Relaxed point defects in LuBi11W4Te4O42 (P1)

Each is one defect in a periodic cell, named by the atoms that it adds and removes. Nearby atoms may have rearranged, and its site needn't be the most stable one. Unless it was free, the lattice is the bulk crystal's, which may come from another functional.

One O vacancy (Bi44Lu4O167Te16W16), relaxed in r2SCAN+U:
247
Lattice="0.0067 0.4144 10.7217 -10.7148 0.6083 16.0802 2.6097 -28.6226 -0.0512" pbc="T T T"
O 1.051 -20.56 1.458
Bi 0.028 -2.801 2.512
O -0.314 -6.372 2.652
Te -0.025 -8.209 2.771
O 0.293 -10.063 2.896
Bi -0.117 -13.617 2.989
O -1.008 -0.201 3.711
O 1.298 -24.373 3.814
O -1.651 -8.526 3.849
O 1.062 -16.251 3.931
O -1.36 -3.99 3.925
O 1.502 -20.462 4.143
O -1.391 -12.315 4.2
W -0.036 -20.126 5.028
Lu -2.779 -2.785 5.14
Bi 0.028 -25.603 5.219
O 2.214 -26.634 5.291
O -2.372 -6.268 5.342
Bi -0.059 -5.175 5.306
O -0.463 -21.941 5.362
O 0.264 -18.302 5.377
O -0.408 -14.647 5.394
Bi 0.049 -10.945 5.483
Te -2.704 -8.101 5.451
W -0.024 -16.427 5.722
O -1.675 -19.836 6.32
O -1.605 -0.403 6.375
O -1.444 -24.253 6.527
O 1.241 -24.257 6.5
O -1.086 -8.438 6.54
O -4.01 -3.927 6.598
O -1.362 -3.822 6.58
O 1.053 -20.368 6.82
O -1.702 -28.246 6.902
O -1.358 -12.214 6.879
O -1.12 -16.651 7.105
O -3.752 -7.725 7.069
O 0.29 -26.595 7.676
Bi -0.146 -22.888 7.682
W -2.774 -20.031 7.705
Bi -2.724 -25.445 7.877
Bi 0.048 -2.596 7.89
O -2.377 -21.834 8.05
O -0.324 -6.163 8.01
Bi -2.637 -5.109 7.964
Te -2.654 0.197 7.989
O -3.051 -18.195 8.059
O -2.369 -14.544 8.066
Te -0.02 -7.999 8.131
Bi -2.799 -10.839 8.158
O 0.303 -9.852 8.261
W -2.751 -16.328 8.402
Bi -0.12 -13.418 8.355
O -2.959 -1.603 8.372
O -1.123 -19.737 8.998
O -0.993 -0.015 9.056
O -1.395 -24.162 9.16
O 1.288 -24.158 9.174
O -1.645 -8.322 9.211
O -4.297 -16.044 9.291
O 1.065 -16.047 9.29
O -4.066 -3.861 9.293
O -1.356 -3.786 9.285
O -1.12 -27.845 9.496
O -3.847 -20.251 9.506
O 1.515 -20.247 9.497
O -4.066 -12.091 9.566
O -1.391 -12.109 9.56
O -4.339 -7.616 9.745
O -1.658 -16.541 9.787
Bi -2.659 -22.815 10.354
W -0.03 -19.931 10.382
O -3.188 -26.545 10.502
O 2.219 -26.408 10.506
Lu -2.784 -2.59 10.529
Bi 0.042 -25.409 10.598
O -0.423 -21.739 10.716
O -5.094 -18.098 10.735
O 0.253 -18.096 10.736
O -2.379 -6.059 10.692
Bi -5.467 -4.995 10.668
Bi -0.069 -4.99 10.663
Te -5.287 0.282 10.683
O -5.764 -14.444 10.754
O -0.398 -14.441 10.751
Bi -5.315 -10.743 10.843
Bi 0.054 -10.737 10.841
Te -2.704 -7.893 10.808
O -3.038 -9.744 10.935
O -4.644 -1.449 10.944
Bi -2.625 -13.313 11.028
W -5.382 -16.227 11.082
W -0.021 -16.225 11.082
O -1.668 -19.657 11.689
O -1.6 -0.126 11.729
O -6.966 -0.226 11.781
O -4.08 -24.062 11.88
O 1.265 -24.057 11.859
O -1.423 -24.038 11.863
O -6.44 -8.208 11.886
O -1.083 -8.22 11.897
O -6.733 -3.584 11.919
O -1.371 -3.63 11.938
O -3.839 -15.942 11.971
O -4.019 -3.745 11.986
O -1.635 -27.787 12.217
O -4.304 -20.152 12.189
O -6.716 -12.017 12.239
O -4.042 -11.984 12.248
O -1.354 -12.008 12.239
O -3.75 -7.515 12.426
O -6.48 -16.448 12.465
O -1.122 -16.438 12.467
O -5.012 -26.362 13.039
Bi -5.542 -22.662 13.033
Bi -0.156 -22.685 13.035
O 0.36 -26.34 13.07
W -2.77 -19.809 13.075
Bi -2.787 -25.282 13.249
Bi -5.284 -2.413 13.247
Bi -2.639 -4.922 13.336
Bi -8.014 -4.844 13.329
O -3.048 -17.99 13.407
O -2.371 -14.331 13.441
O -5.701 -5.954 13.38
Te -7.989 0.433 13.358
Te -2.639 0.458 13.352
O -2.369 -21.626 13.459
Bi -2.793 -10.635 13.522
Te -5.385 -7.787 13.489
O -5.056 -9.639 13.614
Bi -5.477 -13.217 13.716
O -2.963 -1.353 13.669
W -2.745 -16.109 13.763
O -8.346 -1.349 13.767
O -6.287 0.24 14.33
O -6.48 -19.527 14.353
O -1.118 -19.516 14.362
O -6.737 -23.936 14.54
O -1.378 -23.912 14.544
O -4.054 -23.984 14.553
O -4.292 -15.845 14.649
O -7.002 -8.124 14.576
O -4.035 -3.676 14.645
O -6.734 -3.56 14.665
O -6.456 -27.574 14.852
O -1.099 -27.585 14.868
O -3.841 -20.037 14.871
O -6.748 -11.911 14.921
O -4.063 -11.883 14.926
O -7.019 -16.347 15.146
O -1.652 -16.341 15.146
O -4.33 -7.408 15.106
Bi -8.01 -22.604 15.724
Bi -2.624 -22.547 15.675
W -5.395 -19.729 15.746
Bi -5.357 -25.155 15.858
Lu -8.132 -2.294 15.914
O -3.151 -26.326 16.045
Bi -5.46 -4.808 16.015
O -4.725 -1.29 15.975
Te -5.311 0.48 15.996
Te -10.665 0.583 16.011
O -5.781 -21.53 16.073
O -5.1 -17.888 16.095
O -5.766 -14.242 16.105
O -7.763 -5.861 16.055
O -10.158 -1.211 16.113
Bi -5.312 -10.537 16.201
Te -8.064 -7.7 16.171
O -8.387 -9.555 16.294
O -3.034 -9.537 16.297
W -5.38 -16.028 16.444
Bi -7.979 -13.125 16.393
Bi -2.619 -13.111 16.397
O -6.916 -0.209 16.936
O -7.031 -19.435 17.037
O -6.786 -23.845 17.222
O -6.437 -8.018 17.25
O -4.149 -23.949 17.283
O -9.2 -15.753 17.33
O -3.838 -15.735 17.331
O -9.386 -3.468 17.335
O -6.733 -3.428 17.3
O -7.016 -27.572 17.521
O -4.307 -19.934 17.543
O -9.402 -11.787 17.61
O -6.714 -11.81 17.599
O -4.041 -11.777 17.61
O -6.478 -16.242 17.828
O -9.095 -7.347 17.801
Bi -5.494 -22.532 18.42
W -8.126 -19.626 18.425
Bi -8.191 -25.079 18.6
Bi -5.298 -2.223 18.575
O -5.706 -5.752 18.731
Bi -8.017 -4.673 18.697
Te -7.951 0.642 18.682
O -7.729 -21.427 18.776
O -8.403 -17.795 18.783
O -7.728 -14.139 18.79
Bi -8.153 -10.436 18.88
Te -5.383 -7.583 18.851
O -5.051 -9.435 18.98
O -8.413 -1.13 18.97
W -8.106 -15.922 19.124
Bi -5.474 -13.008 19.074
O -6.475 -19.333 19.72
O -4.05 -23.795 19.912
O -6.723 -23.74 19.903
O -7.001 -7.918 19.937
O -9.406 -3.396 20.009
O -6.727 -3.336 19.998
O -6.365 -0.003 19.992
O -6.506 -27.347 20.224
O -9.42 -11.687 20.286
O -6.744 -11.702 20.281
O -7.011 -16.135 20.509
O -9.708 -7.245 20.483
Bi -7.994 -22.39 21.05
W -5.383 -19.513 21.107
Lu -8.117 -2.06 21.196
Bi -5.338 -24.982 21.395
O -7.77 -5.648 21.398
O -10.146 -1.018 21.435
Te -10.652 0.776 21.383
O -5.777 -21.321 21.465
Te -8.063 -7.489 21.532
O -8.381 -9.344 21.664
Bi -7.977 -12.913 21.755
O -7.028 -19.218 22.396
O -6.783 -23.618 22.602
O -9.195 -15.535 22.689
O -9.358 -3.227 22.684
O -7.011 -27.497 22.971
O -9.398 -11.581 22.97
O -9.093 -7.128 23.161
W -8.122 -19.41 23.783
Bi -8.202 -24.887 23.952
O -7.705 -21.216 24.128
O -8.407 -17.583 24.127
O -7.724 -13.929 24.154
Bi -8.151 -10.23 24.242
W -8.103 -15.711 24.483
O -9.411 -3.205 25.377
O -9.419 -11.481 25.648
O -9.7 -7.027 25.84
